Relaxed point defects in Hf2MnIr (Fm-3m)

Each is one defect in a periodic cell, named by the atoms that it adds and removes. Nearby atoms may have rearranged, and its site needn't be the most stable one. Unless it was free, the lattice is the bulk crystal's, which may come from another functional.

One interstitial O atom (Hf8Ir4Mn4O), relaxed in r2SCAN with the lattice free:
17
Lattice="-6.3793 0 0 6.3793 0.0001 -6.6381 6.3793 -6.3793 -0.0001" pbc="T T T"
Mn 6.406 -6.359 -6.612
Mn 3.216 -3.169 -6.612
Ir 9.596 -6.359 -6.365
Hf 4.825 -4.751 -4.937
Hf 7.988 -4.751 -4.937
Hf 1.608 -1.588 -4.937
Hf 4.825 -1.588 -4.937
Mn 9.596 -6.359 -3.612
Ir 6.406 -6.359 -3.296
Ir 3.216 -3.17 -3.296
Mn 0.027 -3.17 -3.228
O 3.216 -6.359 -1.757
Hf 1.63 -4.772 -1.624
Hf 4.803 -4.772 -1.624
Hf -1.576 -1.567 -1.624
Hf 1.63 -1.567 -1.624
Ir 0.027 -3.17 -0.017
